Relaxed crystal structures

NaLuRuH6 (F-43m), relaxed in r2SCAN:
{"group": "F-43m", "cell": {"a": 6.884}, "sites": [["Na", "4a", 0, 0, 0], ["Lu", "4b", 0.5, 0.5, 0.5], ["Ru", "4c", 0.25, 0.25, 0.25], ["H", "24g", 0.0042, 0.25, 0.25]]}

NaLuO2 (R-3m), relaxed in r2SCAN:
{"group": "R-3m", "cell": {"a": 3.317, "c": 16.442}, "sites": [["Na", "3a", 0, 0, 0], ["Lu", "3b", 0, 0, 0.5], ["O", "6c", 0, 0, 0.2371]]}

Rb2NaLuF6 (Fm-3m), relaxed in r2SCAN:
{"group": "Fm-3m", "cell": {"a": 8.758}, "sites": [["Lu", "4a", 0, 0, 0], ["Na", "4b", 0.5, 0.5, 0.5], ["Rb", "8c", 0.25, 0.25, 0.25], ["F", "24e", 0.2423, 0, 0]]}

NaLu2AgO4 (P-3m1), relaxed in r2SCAN:
{"group": "P-3m1", "cell": {"a": 3.354, "c": 11.731}, "sites": [["Na", "1a", 0, 0, 0], ["Ag", "1b", 0, 0, 0.5], ["Lu", "2d", "2/3", "1/3", 0.2329], ["O", "2d", "1/3", "2/3", 0.1348], ["O", "2c", 0, 0, 0.3235]]}

NaLu2CuO4 (P-3m1), relaxed in r2SCAN:
{"group": "P-3m1", "cell": {"a": 3.365, "c": 11.197}, "sites": [["Na", "1a", 0, 0, 0], ["Cu", "1b", 0, 0, 0.5], ["Lu", "2d", "2/3", "1/3", 0.2436], ["O", "2d", "1/3", "2/3", 0.1412], ["O", "2c", 0, 0, 0.3376]]}

NaLuHg2O4 (C2/m), relaxed in r2SCAN:
{"group": "C2/m", "cell": {"a": 12.941, "b": 3.473, "c": 5.997, "beta": 112.23}, "sites": [["Lu", "2a", 0, 0, 0], ["Na", "2d", 0, 0.5, 0.5], ["Hg", "4i", 0.2464, 0, 0.7618], ["O", "4i", 0.097, 0, 0.7744], ["O", "4i", 0.4028, 0, 0.7734]]}

NaLuHg2O4 (C2/m), relaxed in PBEsol:
{"group": "C2/m", "cell": {"a": 12.766, "b": 3.459, "c": 6.066, "beta": 107}, "sites": [["Lu", "2a", 0, 0, 0], ["Na", "2d", 0, 0.5, 0.5], ["Hg", "4i", 0.2485, 0, 0.7677], ["O", "4i", 0.0944, 0, 0.7549], ["O", "4i", 0.4072, 0, 0.7958]]}

NaLuHg2O4 (P2/m), relaxed in r2SCAN:
{"group": "P2/m", "cell": {"a": 6.053, "b": 3.481, "c": 5.979, "beta": 96.27}, "sites": [["Lu", "1a", 0, 0, 0], ["Na", "1f", 0, 0.5, 0.5], ["Hg", "1g", 0.5, 0, 0.5], ["Hg", "1e", 0.5, 0.5, 0], ["O", "2m", 0.2081, 0, 0.3182], ["O", "2n", 0.1845, 0.5, 0.8668]]}

NaLuHg2O4 (Pmma), relaxed in r2SCAN:
{"group": "Pmma", "cell": {"a": 12.436, "b": 3.479, "c": 6.054}, "sites": [["Lu", "2a", 0, 0, 0], ["Na", "2d", 0, 0.5, 0.5], ["Hg", "2e", 0.25, 0, 0.3169], ["Hg", "2f", 0.25, 0.5, 0.8482], ["O", "4i", 0.0924, 0, 0.3064], ["O", "4j", 0.0913, 0.5, 0.8537]]}

Na2LuAgO3 (P4/mmm), relaxed in r2SCAN:
{"group": "P4/mmm", "cell": {"a": 3.32, "c": 8.424}, "sites": [["Lu", "1a", 0, 0, 0], ["Ag", "1b", 0, 0, 0.5], ["Na", "2h", 0.5, 0.5, 0.2738], ["O", "1c", 0.5, 0.5, 0], ["O", "2g", 0, 0, 0.2556]]}

NaLu2AuO4 (P-3m1), relaxed in r2SCAN:
{"group": "P-3m1", "cell": {"a": 3.374, "c": 11.592}, "sites": [["Na", "1a", 0, 0, 0], ["Au", "1b", 0, 0, 0.5], ["Lu", "2d", "2/3", "1/3", 0.2352], ["O", "2d", "1/3", "2/3", 0.1363], ["O", "2c", 0, 0, 0.3243]]}

NaLuHg2O4 (C2/c), relaxed in r2SCAN:
{"group": "C2/c", "cell": {"a": 12.093, "b": 7.097, "c": 5.906, "beta": 94.73}, "sites": [["Lu", "4e", 0, 0.133, 0.25], ["Na", "4e", 0, 0.6164, 0.25], ["Hg", "8f", 0.2449, 0.1276, 0.7398], ["O", "8f", 0.0925, 0.1039, 0.5863], ["O", "8f", 0.1039, 0.6496, 0.6128]]}

NaLuHg2O4 (P2/c), relaxed in r2SCAN:
{"group": "P2/c", "cell": {"a": 6.774, "b": 7.012, "c": 6.001, "beta": 114.38}, "sites": [["Lu", "2e", 0, 0.1356, 0.25], ["Na", "2e", 0, 0.6208, 0.25], ["Hg", "2f", 0.5, 0.1111, 0.75], ["Hg", "2f", 0.5, 0.6355, 0.75], ["O", "4g", 0.1833, 0.1041, 0.6566], ["O", "4g", 0.1969, 0.6412, 0.7055]]}
